Relaxed point defects in GaAl2N3 (Cmc21)

Each is one defect in a periodic cell, named by the atoms that it adds and removes. Nearby atoms may have rearranged, and its site needn't be the most stable one. Unless it was free, the lattice is the bulk crystal's, which may come from another functional.

One Al vacancy (Al31Ga16N48, charge -3), relaxed in r2SCAN:
95
Lattice="0 -10.8402 0 -9.3912 -5.4201 0 0 -5.4201 -10.1123" pbc="T T T"
Ga -9.385 -14.47 -10.109
N -7.788 -17.125 -8.212
N -6.304 -14.428 -8.219
N -3.085 -14.428 -8.212
N -7.788 -11.731 -8.213
N -1.606 -11.717 -8.216
N -3.064 -9.001 -8.214
N -1.608 -6.294 -8.213
N -4.684 -17.199 -8.145
N -9.389 -14.502 -8.136
N -0.009 -14.498 -8.139
N -4.691 -11.806 -8.149
N -6.304 -9.007 -7.931
Ga -9.378 -18.06 -7.591
Al -6.266 -18.091 -7.605
Al -7.812 -15.364 -7.586
Al -1.571 -15.359 -7.587
Ga -4.694 -15.348 -7.59
Al -3.121 -12.65 -7.593
Ga -9.388 -12.631 -7.591
Al -6.269 -12.645 -7.593
Al -7.795 -9.933 -7.602
Ga -4.722 -9.906 -7.642
Al -1.576 -9.943 -7.586
Al -3.125 -7.235 -7.589
N -7.783 -15.372 -5.693
N -6.305 -12.674 -5.696
N -3.076 -12.677 -5.697
N -7.826 -9.985 -5.668
N -1.602 -9.968 -5.69
N -3.084 -7.253 -5.688
N -6.299 -7.204 -5.674
N -1.617 -4.546 -5.688
N -9.39 -18.019 -5.621
N -4.693 -15.3 -5.628
N -4.662 -9.909 -5.614
N -0.009 -7.185 -5.627
Al -6.27 -9.027 -5.158
Al -7.811 -17.15 -5.054
Ga -4.69 -11.753 -5.058
Al -7.823 -11.744 -5.054
Al -1.572 -11.74 -5.051
Al -3.12 -9.035 -5.053
Ga 0 -9.045 -5.052
Al -1.578 -6.319 -5.051
Al -6.269 -14.445 -5.041
Al -3.122 -14.446 -5.049
Ga -4.698 -6.327 -5.043
Ga -0.002 -3.63 -5.043
N -6.307 -14.426 -3.171
N -7.793 -11.724 -3.178
N -1.603 -11.712 -3.158
N -6.306 -9.013 -3.201
N -3.079 -9.004 -3.16
N -7.782 -6.299 -3.178
N -1.611 -6.291 -3.158
N -3.079 -3.577 -3.173
N -4.682 -11.794 -3.113
N -0.007 -9.067 -3.113
N -4.693 -6.372 -3.101
N -0.004 -3.654 -3.086
Al -7.81 -15.355 -2.476
Al -6.267 -12.659 -2.478
Al -3.121 -12.654 -2.52
Ga -9.382 -12.633 -2.514
Al -7.807 -9.951 -2.532
Ga -4.703 -9.93 -2.528
Al -1.565 -9.935 -2.508
Ga -9.376 -7.2 -2.504
Al -6.271 -7.236 -2.546
Al -3.125 -7.227 -2.513
Al -1.584 -4.514 -2.512
Ga -4.719 -4.489 -2.443
N -7.959 -15.486 -0.696
N -6.297 -12.476 -0.695
N -3.073 -12.671 -0.632
N -1.631 -9.964 -0.625
N -7.797 -9.938 -0.633
N -4.683 -9.865 -0.566
N -6.309 -7.267 -0.646
N -3.067 -7.276 -0.63
N -0.002 -7.173 -0.559
N -4.536 -4.562 -0.599
N -1.573 -4.542 -0.624
N -0.013 -1.788 -0.549
Ga -9.335 -14.481 -0.009
Al -7.782 -11.751 -0.014
Ga -4.731 -11.791 -0.017
Al -1.573 -11.733 -0.005
Al -6.27 -9.033 -0.013
Al -3.118 -9.029 -0.003
Al -7.815 -6.29 -0.014
Ga -4.707 -6.303 -0.018
Al -1.578 -6.318 -0.007
Al -3.131 -3.622 -0.008

One Al vacancy (Al31Ga16N48, charge -2, atomic moments summing to 0.7 μB), relaxed in r2SCAN:
95
Lattice="0 -10.8402 0 -9.3912 -5.4201 0 0 -5.4201 -10.1123" pbc="T T T"
Ga -9.366 -19.885 -10.11
Ga -9.382 -14.468 -10.109
Al -7.807 -11.719 -10.109
Al -3.115 -9.027 -10.108
N -7.786 -17.131 -8.213
N -6.303 -14.428 -8.217
N -3.086 -14.428 -8.213
N -7.787 -11.73 -8.209
N -1.605 -11.718 -8.215
N -3.068 -9.003 -8.21
N -1.608 -6.296 -8.214
N -4.687 -17.204 -8.147
N -9.388 -14.502 -8.14
N -0.009 -14.499 -8.139
N -4.69 -11.804 -8.145
N -6.301 -9.018 -7.979
Ga -9.381 -18.059 -7.587
Al -6.266 -18.091 -7.605
Al -7.812 -15.365 -7.586
Al -1.574 -15.361 -7.585
Ga -4.694 -15.349 -7.59
Al -3.118 -12.652 -7.589
Al -6.269 -12.647 -7.587
Al -7.803 -9.939 -7.597
Ga -4.714 -9.912 -7.626
Al -1.574 -9.943 -7.585
Al -3.123 -7.235 -7.586
Ga 0 -7.214 -7.588
N -7.782 -15.377 -5.693
N -6.303 -12.675 -5.693
N -3.077 -12.678 -5.695
N -7.814 -9.979 -5.671
N -1.602 -9.967 -5.689
N -3.084 -7.252 -5.687
N -6.299 -7.222 -5.679
N -1.614 -4.545 -5.687
N -9.389 -18.019 -5.62
N -4.693 -15.305 -5.628
N -4.669 -9.905 -5.614
N -0.008 -7.185 -5.627
Al -7.81 -17.154 -5.055
Ga -9.39 -14.466 -5.055
Al -3.122 -14.448 -5.051
Ga -4.688 -11.755 -5.06
Al -7.821 -11.744 -5.058
Al -1.572 -11.74 -5.052
Al -6.269 -9.031 -5.125
Al -3.118 -9.033 -5.054
Al -1.577 -6.319 -5.051
Al -6.268 -14.448 -5.049
Ga -4.697 -6.331 -5.047
Ga -0.002 -3.629 -5.047
N -6.305 -14.426 -3.172
N -7.792 -11.72 -3.178
N -1.603 -11.712 -3.158
N -6.305 -9.009 -3.187
N -3.081 -9.002 -3.16
N -7.781 -6.293 -3.172
N -1.611 -6.291 -3.158
N -3.083 -3.579 -3.169
N -4.682 -11.791 -3.111
N -0.005 -9.068 -3.109
N -4.696 -6.367 -3.098
N -0.003 -3.653 -3.087
Al -7.81 -15.347 -2.499
Al -6.267 -12.657 -2.51
Al -3.118 -12.652 -2.523
Ga -9.386 -12.63 -2.519
Al -7.81 -9.948 -2.533
Ga -4.7 -9.928 -2.528
Al -1.569 -9.935 -2.515
Ga -9.378 -7.202 -2.512
Al -6.271 -7.232 -2.539
Al -3.125 -7.226 -2.517
Ga -4.717 -4.487 -2.47
Al -1.582 -4.514 -2.516
N -7.957 -15.467 -0.688
N -6.301 -12.488 -0.705
N -3.073 -12.669 -0.632
N -1.627 -9.96 -0.628
N -7.791 -9.948 -0.633
N -4.688 -9.878 -0.564
N -6.308 -7.262 -0.639
N -3.079 -7.266 -0.629
N -0.008 -7.172 -0.562
N -4.528 -4.561 -0.605
N -1.58 -4.538 -0.626
N -0.002 -1.774 -0.554
Al -7.802 -11.753 -0.005
Ga -4.717 -11.791 -0.01
Al -1.571 -11.731 -0.003
Al -6.27 -9.033 -0.008
Al -3.121 -9.029 0
Ga -4.71 -6.317 -0.002
Al -1.581 -6.315 -0.004

One interstitial N atom (Al32Ga16N49, charge +1, atomic moments summing to 1.5 μB), loosely relaxed in r2SCAN:
97
Lattice="0 -10.8402 0 -9.3912 -5.4201 0 0 -5.4201 -10.1123" pbc="T T T"
Ga -4.696 -17.183 -10.1
Al -3.11 -14.458 -10.099
Al -7.81 -11.754 -10.105
Ga -4.693 -11.763 -10.1
Al -6.28 -9.037 -10.098
Ga 0 -9.049 -10.108
Al -1.579 -6.334 -10.107
N -0.013 -13.984 -8.534
N -7.748 -17.08 -8.224
N -3.075 -14.455 -8.196
N -6.275 -14.445 -8.219
N -7.741 -11.806 -8.208
N -1.645 -11.657 -8.224
N -6.316 -9.034 -8.195
N -3.116 -9.022 -8.219
N -1.647 -6.384 -8.209
N -4.709 -17.229 -8.136
N -4.683 -11.809 -8.136
N 0.001 -9.087 -8.138
N -9.389 -9.611 -7.797
Al -6.284 -18.085 -7.568
Ga -4.713 -15.37 -7.567
Al -7.79 -15.322 -7.575
Ga -9.39 -12.655 -7.565
Al -6.228 -12.705 -7.57
Al -3.107 -12.665 -7.569
Ga -4.677 -9.951 -7.567
Al -1.6 -9.901 -7.575
Al -3.162 -7.282 -7.571
Al -1.771 -15.545 -7.46
Ga -0.001 -12.326 -7.541
Al -7.615 -10.128 -7.459
N -7.784 -15.392 -5.677
N -6.288 -12.696 -5.678
N -3.085 -12.689 -5.678
N -1.606 -9.973 -5.678
N -6.305 -7.27 -5.677
N -3.102 -7.275 -5.68
N -9.39 -18.033 -5.641
N -4.7 -15.329 -5.609
N -9.39 -12.608 -5.599
N -7.736 -9.999 -5.616
N -4.69 -9.908 -5.609
N -1.652 -4.579 -5.616
Ga -9.39 -9.076 -5.07
Al -7.805 -17.173 -5.042
Al -6.267 -14.465 -5.039
Al -3.144 -14.453 -5.014
Al -7.795 -11.777 -5.02
Ga -4.69 -11.769 -5.036
Al -1.585 -11.753 -5.042
Ga 0 -9.059 -5.043
Al -6.245 -9.033 -5.012
Al -3.122 -9.044 -5.039
Al -1.595 -6.357 -5.021
Ga -4.7 -6.349 -5.036
N -6.295 -14.435 -3.151
N -7.764 -11.718 -3.15
N -1.605 -11.735 -3.158
N -3.095 -9.014 -3.151
N -7.785 -6.314 -3.158
N -1.625 -6.298 -3.151
N -4.696 -11.796 -3.078
N 0 -9.082 -3.063
N -6.286 -9.008 -3.134
N -4.696 -6.375 -3.078
N 0.001 -3.666 -3.105
N -3.104 -3.587 -3.135
Ga -9.39 -12.59 -2.582
Al -1.596 -9.963 -2.55
Al -7.794 -15.382 -2.549
Al -6.266 -12.662 -2.511
Al -3.123 -12.656 -2.513
Al -7.808 -9.936 -2.527
Ga -4.692 -9.935 -2.505
Ga -9.39 -7.227 -2.518
Al -6.267 -7.236 -2.512
Al -3.124 -7.242 -2.512
Ga -4.697 -4.515 -2.505
Al -1.582 -4.516 -2.528
N 0.001 -7.094 -0.651
N -7.783 -15.394 -0.643
N -6.305 -12.683 -0.614
N -3.094 -12.672 -0.625
N -1.607 -9.975 -0.645
N -7.778 -9.945 -0.633
N -6.295 -7.253 -0.623
N -3.084 -7.263 -0.615
N -9.389 -7.183 -0.553
N -1.612 -4.525 -0.634
N -4.685 -9.899 -0.546
N -4.705 -4.479 -0.546
Ga 0 -8.979 -0.341
Al -7.806 -11.716 -0.019
Al -6.262 -9.029 -0.003
Al -1.585 -6.295 -0.019
Al -3.128 -3.608 -0.004

One interstitial N atom (Al32Ga16N49, charge +3), loosely relaxed in r2SCAN:
97
Lattice="0 -10.8402 0 -9.3912 -5.4201 0 0 -5.4201 -10.1123" pbc="T T T"
Ga -4.695 -17.184 -10.11
Ga -9.388 -14.472 -10.104
Ga -4.693 -11.763 -10.11
N -0.348 -14.113 -8.482
N -7.771 -17.128 -8.218
N -6.292 -14.45 -8.228
N -3.095 -14.429 -8.213
N -7.755 -11.79 -8.212
N -1.648 -11.663 -8.216
N -6.299 -9.022 -8.211
N -3.102 -9.011 -8.226
N -1.611 -6.346 -8.212
N -4.703 -17.223 -8.141
N -9.39 -14.512 -8.129
N -4.691 -11.801 -8.142
N -9.324 -20.415 -7.871
Al -6.267 -18.089 -7.557
Ga -4.749 -15.375 -7.569
Al -7.792 -15.323 -7.568
Al -6.222 -12.714 -7.574
Al -3.129 -12.649 -7.556
Ga -4.649 -9.948 -7.57
Al -1.603 -9.883 -7.563
Al -3.162 -7.283 -7.574
Ga -9.378 -12.668 -7.546
Ga -0.018 -12.193 -7.451
Al -1.939 -15.586 -7.423
Al -7.469 -10.173 -7.43
N -7.778 -15.398 -5.669
N -6.292 -12.684 -5.687
N -3.085 -12.682 -5.676
N -1.6 -9.97 -5.665
N -6.295 -7.264 -5.676
N -3.084 -7.257 -5.689
N -9.389 -18.029 -5.613
N -4.681 -15.323 -5.621
N -9.384 -12.616 -5.585
N -7.753 -9.982 -5.634
N -4.694 -9.902 -5.62
N -1.61 -4.558 -5.643
Al -7.785 -17.174 -5.022
Ga -9.383 -14.487 -5.027
Al -6.254 -14.457 -5.044
Al -3.142 -14.434 -5.005
Al -7.796 -11.779 -5.013
Ga -4.692 -11.761 -5.03
Al -1.598 -11.749 -5.019
Ga -9.376 -9.057 -5.022
Al -6.235 -9.017 -5.003
Al -3.126 -9.032 -5.044
Al -1.578 -6.357 -5.015
Ga -4.689 -6.343 -5.029
N -6.283 -14.429 -3.16
N -3.099 -9.004 -3.161
N -4.69 -11.79 -3.079
N -7.756 -11.714 -3.144
N -1.606 -11.743 -3.147
N -9.385 -9.082 -3.092
N -6.294 -9.012 -3.133
N -4.692 -6.369 -3.08
N -7.775 -6.325 -3.149
N -1.624 -6.29 -3.145
N -3.086 -3.589 -3.136
N -9.385 -14.501 -3.006
Al -7.754 -15.399 -2.569
Ga -9.386 -12.56 -2.593
Al -1.625 -9.974 -2.577
Al -6.251 -12.661 -2.51
Al -3.127 -12.66 -2.507
Al -7.805 -9.935 -2.513
Ga -4.695 -9.932 -2.511
Ga -9.384 -7.222 -2.508
Al -6.254 -7.243 -2.508
Al -3.13 -7.237 -2.51
Ga -4.684 -4.512 -2.51
Al -1.575 -4.511 -2.514
N -1.629 -9.984 -0.653
N -7.762 -15.406 -0.646
Ga -9.387 -14.452 -0.606
N -6.304 -12.684 -0.614
N -3.09 -12.674 -0.617
N -9.389 -12.56 -0.601
N -7.785 -9.962 -0.623
N -4.691 -9.904 -0.553
N -6.293 -7.259 -0.619
N -3.08 -7.26 -0.615
N -4.695 -4.482 -0.553
N -1.602 -4.534 -0.626
N -9.387 -7.188 -0.549
Al -7.8 -11.731 -0.019
Al -6.265 -9.037 -0.015
Al -3.13 -9.031 -0.011
Al -7.807 -6.346 -0.007
Al -1.59 -6.298 -0.017
Al -6.261 -3.615 -0.004
Al -3.123 -3.612 -0.013
Al -1.574 -0.923 -0.013

One interstitial N atom (Al32Ga16N49, charge -1), loosely relaxed in r2SCAN:
97
Lattice="0 -10.8402 0 -9.3912 -5.4201 0 0 -5.4201 -10.1123" pbc="T T T"
Ga -9.383 -19.9 -10.097
Al -1.555 -17.153 -10.108
Ga -4.686 -11.752 -10.105
Al -1.578 -11.738 -10.106
Al -6.248 -9.038 -10.105
N -4.675 -17.207 -8.154
N -7.765 -17.141 -8.246
N -9.375 -14.511 -8.18
N -6.288 -14.433 -8.246
N -3.071 -14.43 -8.221
N -4.679 -11.786 -8.154
N -7.766 -11.708 -8.23
N -1.601 -11.717 -8.217
N -6.283 -9.01 -8.221
N -3.07 -9.008 -8.223
N -1.596 -6.292 -8.224
N -9.381 -19.923 -8.15
Ga -9.372 -18.051 -7.592
Al -6.255 -18.071 -7.595
Al -7.798 -15.365 -7.606
Al -1.559 -15.365 -7.573
Ga -4.683 -15.339 -7.585
Al -6.259 -12.657 -7.605
Al -3.108 -12.654 -7.58
Ga -9.373 -12.644 -7.609
Al -7.801 -9.936 -7.582
Ga -4.679 -9.924 -7.571
Al -1.558 -9.941 -7.59
Al -3.101 -7.232 -7.584
N -7.763 -15.379 -5.707
N -6.29 -12.689 -5.739
N -3.069 -12.674 -5.696
N -9.377 -12.625 -5.687
N -1.596 -9.958 -5.698
N -7.773 -9.925 -5.718
N -3.072 -7.253 -5.698
N -6.287 -7.243 -5.706
N -1.582 -4.545 -5.682
N -9.372 -18.004 -5.639
N -4.674 -15.308 -5.626
N -4.688 -9.895 -5.615
Al -7.796 -17.148 -5.065
Ga -9.372 -14.455 -5.072
Al -6.255 -14.435 -5.07
Al -3.094 -14.447 -5.055
Al -1.56 -11.733 -5.067
Al -3.111 -9.027 -5.057
Ga -4.679 -6.336 -5.061
Ga -4.707 -11.77 -5.037
Al -7.803 -11.704 -5.037
Ga -9.365 -9.036 -5.034
Al -6.267 -9.025 -5.042
Al -1.537 -6.328 -5.044
N -8.576 -11.462 -3.318
N -7.039 -11.476 -3.307
N -6.266 -14.426 -3.165
N -1.567 -11.689 -3.176
N -3.092 -8.999 -3.164
N -6.275 -8.891 -3.161
N -1.747 -6.297 -3.164
N -7.763 -6.239 -3.171
N -3.047 -3.584 -3.162
N -4.524 -11.794 -3.088
N -0.008 -9.098 -3.098
N -9.389 -8.948 -3.082
N -4.712 -6.336 -3.1
Al -7.802 -9.909 -2.583
Ga -4.724 -9.93 -2.561
Al -1.517 -4.529 -2.553
Al -7.798 -15.321 -2.532
Al -6.05 -12.696 -2.488
Al -3.014 -12.66 -2.527
Al -1.59 -9.944 -2.539
Ga -0.208 -7.285 -2.47
Al -6.271 -7.171 -2.526
Al -3.186 -7.235 -2.527
Ga -9.36 -7.14 -2.527
Ga -4.648 -4.499 -2.536
N -7.767 -9.966 -0.667
N -7.767 -15.371 -0.636
N -6.263 -12.691 -0.619
N -3.05 -12.68 -0.628
N -1.6 -9.962 -0.639
N -4.686 -9.895 -0.582
N -3.092 -7.257 -0.628
N -9.37 -7.163 -0.559
N -6.294 -7.237 -0.63
N -1.585 -4.551 -0.646
N -4.671 -4.47 -0.57
N -0.009 -7.203 -0.538
Ga -4.661 -11.751 0
Al -7.8 -11.743 -0.041
Ga -9.366 -9.05 -0.031
Al -6.263 -9.032 -0.03
Al -3.116 -9.033 -0.007
Al -7.8 -6.306 0.001
Al -3.092 -3.614 -0.006

One interstitial N atom (Al32Ga16N49, charge -3), loosely relaxed in r2SCAN:
97
Lattice="0 -10.8402 0 -9.3912 -5.4201 0 0 -5.4201 -10.1123" pbc="T T T"
Ga -0.026 -14.483 -10.099
Al -7.816 -11.702 -10.103
Ga -4.687 -11.716 -10.1
Al -1.604 -11.749 -10.08
Al -3.089 -9.043 -10.101
Al -1.541 -6.328 -10.087
N -7.782 -17.147 -8.25
N -6.304 -14.431 -8.277
N -6.307 -9.005 -8.262
N -4.691 -17.221 -8.178
N -9.384 -14.495 -8.161
N -0.02 -14.502 -8.158
N -3.092 -14.422 -8.229
N -4.69 -11.775 -8.161
N -7.789 -11.702 -8.232
N -1.627 -11.711 -8.194
N -3.066 -9.01 -8.225
N -1.589 -6.293 -8.201
Ga -9.387 -18.051 -7.593
Al -6.269 -18.089 -7.58
Al -7.804 -15.368 -7.616
Ga -4.709 -15.351 -7.611
Al -1.583 -15.36 -7.573
Al -6.273 -12.656 -7.611
Al -3.141 -12.646 -7.55
Al -7.821 -9.929 -7.592
Ga -4.698 -9.908 -7.579
Al -1.566 -9.937 -7.571
Al -3.116 -7.232 -7.595
Ga -9.361 -12.624 -7.539
N -6.31 -12.736 -5.77
N -7.851 -9.927 -5.761
N -7.782 -15.4 -5.717
N -3.095 -12.674 -5.679
N -1.59 -9.961 -5.685
N -4.639 -9.856 -5.688
N -6.302 -7.298 -5.688
N -3.077 -7.243 -5.701
N -1.621 -4.549 -5.691
N -9.39 -18.011 -5.632
N -4.692 -15.324 -5.641
N -9.357 -12.588 -5.601
Al -7.794 -17.174 -5.059
Al -6.273 -14.445 -5.086
Al -3.121 -14.442 -5.052
Al -1.583 -11.748 -5.054
Ga -9.39 -9.048 -5.071
Al -3.116 -9.025 -5.072
Ga -4.719 -6.358 -5.058
Ga -9.375 -14.451 -5.045
Al -1.56 -6.327 -5.048
Al -7.708 -11.674 -4.899
Ga -4.788 -11.71 -4.917
Al -6.279 -9.191 -4.885
N -6.306 -10.85 -3.854
N -7.79 -17.026 -3.169
N -6.311 -14.361 -3.192
N -1.529 -11.763 -3.162
N -3.132 -9.028 -3.175
N -1.705 -6.333 -3.164
N -3.002 -3.641 -3.164
N -9.349 -9.105 -3.11
N -0.083 -9.142 -3.09
N -4.695 -6.264 -3.091
N -8.118 -11.902 -3.001
N -6.337 -8.675 -3.021
N -4.433 -11.964 -2.944
Al -6.283 -12.462 -2.669
Al -7.683 -10.032 -2.657
Ga -4.829 -9.997 -2.638
Ga -9.305 -7.235 -2.551
Ga -4.681 -4.401 -2.557
Al -7.837 -15.27 -2.547
Al -2.944 -12.752 -2.468
Al -1.636 -10.001 -2.543
Al -3.201 -7.246 -2.54
Al -6.275 -7.021 -2.467
Al -1.516 -4.582 -2.54
Ga -0.205 -7.325 -2.449
N -6.3 -12.646 -0.687
N -7.771 -9.97 -0.675
N -7.791 -15.35 -0.645
N -3.009 -12.708 -0.574
N -1.628 -9.985 -0.634
N -4.703 -9.897 -0.603
N -3.109 -7.254 -0.635
N -9.361 -7.179 -0.573
N -6.296 -7.17 -0.582
N -1.586 -4.567 -0.633
N -4.681 -4.433 -0.58
N -0.065 -7.215 -0.49
Ga -4.68 -11.768 -0.075
Al -7.827 -11.747 -0.073
Al -6.272 -9.01 -0.084
Al -6.267 -14.401 -0.042
Ga -9.353 -9.059 -0.027
Al -3.149 -9.041 -0.022

One interstitial N atom (Al32Ga16N49, charge +2, atomic moments summing to 0.7 μB), loosely relaxed in r2SCAN:
97
Lattice="0 -10.8402 0 -9.3912 -5.4201 0 0 -5.4201 -10.1123" pbc="T T T"
Al -6.272 -19.874 -10.104
Ga -4.695 -17.186 -10.106
Ga -9.39 -14.475 -10.098
Al -3.12 -14.456 -10.105
Al -7.809 -11.761 -10.11
Ga -4.693 -11.764 -10.104
N -0.197 -14 -8.462
N -7.75 -17.092 -8.219
N -3.086 -14.456 -8.2
N -6.277 -14.439 -8.22
N -7.759 -11.783 -8.209
N -1.636 -11.66 -8.216
N -6.305 -9.025 -8.202
N -3.113 -9.022 -8.221
N -1.635 -6.383 -8.218
N -4.708 -17.225 -8.141
N -9.387 -14.507 -8.127
N -4.685 -11.804 -8.139
N -9.355 -20.428 -7.849
Al -6.269 -18.085 -7.562
Ga -4.72 -15.372 -7.564
Al -7.782 -15.313 -7.568
Ga -9.389 -12.66 -7.551
Al -6.23 -12.698 -7.571
Al -3.116 -12.666 -7.568
Ga -4.668 -9.948 -7.566
Al -1.602 -9.888 -7.567
Al -3.161 -7.281 -7.575
Ga -9.382 -17.658 -7.492
Al -1.807 -15.564 -7.473
Al -7.56 -10.126 -7.447
N -7.782 -15.391 -5.67
N -6.291 -12.689 -5.681
N -3.083 -12.687 -5.683
N -1.602 -9.971 -5.67
N -6.302 -7.267 -5.675
N -3.094 -7.267 -5.683
N -9.386 -18.026 -5.629
N -4.692 -15.326 -5.61
N -9.387 -12.613 -5.588
N -7.75 -9.988 -5.624
N -4.692 -9.907 -5.611
N -1.621 -4.565 -5.646
Al -7.792 -17.168 -5.029
Ga -9.387 -14.482 -5.034
Al -6.26 -14.459 -5.04
Al -3.138 -14.447 -5.02
Al -7.795 -11.776 -5.02
Ga -4.689 -11.767 -5.038
Al -1.593 -11.751 -5.034
Ga -9.384 -9.061 -5.038
Al -6.24 -9.026 -5.01
Al -3.124 -9.038 -5.043
Al -1.587 -6.354 -5.026
Ga -4.695 -6.346 -5.037
N -6.288 -14.435 -3.153
N -1.604 -11.742 -3.157
N -3.101 -9.013 -3.158
N -7.784 -6.318 -3.151
N -1.618 -6.294 -3.151
N -4.696 -11.799 -3.083
N -7.769 -11.716 -3.145
N -9.389 -9.086 -3.095
N -6.287 -9.01 -3.136
N -4.693 -6.379 -3.082
N -3.1 -3.595 -3.143
N -9.39 -14.507 -3.03
Al -7.774 -15.39 -2.557
Al -1.616 -9.973 -2.567
Ga 0.001 -7.163 -2.589
Al -6.263 -12.663 -2.513
Al -3.126 -12.664 -2.518
Al -7.803 -9.934 -2.519
Ga -4.694 -9.941 -2.507
Ga -9.388 -7.226 -2.509
Al -6.262 -7.24 -2.511
Al -3.124 -7.243 -2.515
Ga -4.692 -4.522 -2.507
Al -1.584 -4.514 -2.522
N -1.618 -9.987 -0.65
N -7.784 -15.394 -0.637
N -6.305 -12.683 -0.616
N -3.097 -12.682 -0.629
N -9.388 -12.546 -0.616
N -7.783 -9.954 -0.627
N -6.295 -7.256 -0.621
N -3.083 -7.264 -0.617
N -1.605 -4.536 -0.629
N -4.686 -9.903 -0.549
Ga -0.01 -9.013 -0.486
N -9.388 -7.191 -0.547
N -4.705 -4.483 -0.549
Al -7.795 -11.721 -0.015
Al -6.262 -9.033 -0.006
Al -1.592 -6.3 -0.014
Al -3.127 -3.616 -0.007
Al -1.584 -0.932 -0.006

One interstitial N atom (Al32Ga16N49, charge -2, atomic moments summing to 0.8 μB), loosely relaxed in r2SCAN:
97
Lattice="0 -10.8402 0 -9.3912 -5.4201 0 0 -5.4201 -10.1123" pbc="T T T"
Ga -0.015 -14.478 -10.107
Al -7.811 -11.708 -10.111
Ga -4.685 -11.717 -10.098
Al -1.595 -11.739 -10.086
Al -3.097 -9.036 -10.099
Al -1.548 -6.326 -10.093
N -6.306 -14.435 -8.265
N -6.306 -9.005 -8.253
N -4.696 -17.219 -8.166
N -7.783 -17.147 -8.25
N -9.389 -14.502 -8.163
N -0.02 -14.5 -8.166
N -3.091 -14.423 -8.223
N -4.693 -11.777 -8.154
N -7.788 -11.707 -8.235
N -1.622 -11.712 -8.2
N -3.084 -9.014 -8.212
N -1.6 -6.297 -8.206
Ga -9.389 -18.053 -7.593
Al -6.274 -18.088 -7.577
Al -7.809 -15.371 -7.611
Al -1.583 -15.362 -7.578
Ga -4.706 -15.35 -7.603
Al -6.273 -12.66 -7.617
Ga -9.372 -12.631 -7.566
Al -3.135 -12.648 -7.56
Al -7.826 -9.93 -7.604
Ga -4.711 -9.917 -7.561
Al -1.574 -9.939 -7.573
Al -3.122 -7.235 -7.588
N -6.31 -12.735 -5.769
N -7.855 -9.937 -5.765
N -7.785 -15.401 -5.712
N -3.094 -12.679 -5.684
N -1.606 -9.965 -5.685
N -6.31 -7.302 -5.685
N -3.091 -7.256 -5.695
N -1.622 -4.552 -5.693
N -4.695 -15.328 -5.636
N -9.381 -12.603 -5.625
N -0.002 -12.594 -5.633
N -4.683 -9.891 -5.63
Al -7.8 -17.175 -5.059
Ga -9.384 -14.463 -5.054
Al -6.274 -14.452 -5.084
Al -3.122 -14.448 -5.055
Al -1.582 -11.748 -5.054
Al -3.128 -9.033 -5.057
Ga -4.72 -6.359 -5.055
Al -1.572 -6.33 -5.056
Ga -0.006 -3.628 -5.073
Ga -4.766 -11.755 -4.957
Al -7.765 -11.711 -4.984
Al -6.31 -9.163 -4.919
N -6.452 -10.941 -3.787
N -6.296 -14.357 -3.189
N -1.527 -11.751 -3.162
N -3.088 -9.001 -3.163
N -1.689 -6.31 -3.168
N -7.768 -6.216 -3.165
N -3.016 -3.607 -3.164
N -9.339 -9.091 -3.109
N -0.053 -9.134 -3.096
N -6.249 -8.738 -3.052
N -4.684 -6.267 -3.091
N -8.112 -11.883 -3.046
N -4.444 -11.858 -2.994
Al -6.27 -12.488 -2.643
Al -7.698 -10.003 -2.622
Ga -4.737 -9.943 -2.566
Al -7.816 -15.286 -2.547
Al -2.969 -12.71 -2.483
Al -1.606 -9.99 -2.538
Ga -0.205 -7.32 -2.466
Ga -9.311 -7.223 -2.544
Al -3.179 -7.225 -2.534
Al -6.249 -7.061 -2.478
Al -1.521 -4.554 -2.54
Ga -4.674 -4.411 -2.55
N -6.293 -12.642 -0.688
N -7.763 -9.965 -0.673
N -7.782 -15.353 -0.647
N -3.03 -12.695 -0.589
N -1.618 -9.979 -0.634
N -4.689 -9.891 -0.576
N -9.365 -7.178 -0.572
N -6.29 -7.188 -0.593
N -3.101 -7.247 -0.632
N -1.589 -4.554 -0.634
N -4.681 -4.436 -0.578
N -0.051 -7.204 -0.518
Al -7.821 -11.743 -0.063
Al -6.266 -9.013 -0.058
Al -6.263 -14.405 -0.036
Ga -4.681 -11.762 -0.043
Ga -9.357 -9.056 -0.025
Al -3.13 -9.03 -0.01
